Relaxed crystal structures

LiYNi2Ge2 (P-3m1), relaxed in r2SCAN:
{"group": "P-3m1", "cell": {"a": 4.041, "c": 6.558}, "sites": [["Li", "1a", 0, 0, 0], ["Y", "1b", 0, 0, 0.5], ["Ni", "2d", "1/3", "2/3", 0.1491], ["Ge", "2d", "1/3", "2/3", 0.7863]]}

LiYNi2Ge2 (Pmc21), relaxed in r2SCAN:
{"group": "Pmc2_1", "cell": {"a": 4.056, "b": 6.543, "c": 7.088}, "sites": [["Y", "2a", 0, 0.3838, 0.01], ["Li", "2b", 0.5, 0.0206, 1.0866], ["Ni", "2a", 0, 0.8046, 0.13], ["Ni", "2b", 0.5, 0.6954, 0.8704], ["Ge", "2a", 0, 0.0946, 0.324], ["Ge", "2b", 0.5, 0.366, 0.7073]]}

Y2TaRu5B2 (P4/mbm), relaxed in r2SCAN:
{"group": "P4/mbm", "cell": {"a": 9.628, "c": 3.111}, "sites": [["Y", "4g", 0.175, 0.675, 0], ["Ta", "2a", 0, 0, 0], ["Ru", "2c", 0, 0.5, 0.5], ["Ru", "8j", 0.0708, 0.2178, 0.5], ["B", "4g", 0.3796, 0.8796, 0]]}

YMoB3 (P21/m), relaxed in r2SCAN:
{"group": "P2_1/m", "cell": {"a": 5.433, "b": 3.162, "c": 6.852, "beta": 102.14}, "sites": [["Y", "2e", 0.1744, 0.25, 0.2096], ["Mo", "2e", 0.3123, 0.25, 0.7196], ["B", "2e", 0.581, 0.25, 0.0252], ["B", "2e", 0.5876, 0.25, 0.5039], ["B", "2e", 0.9163, 0.25, 0.5064]]}
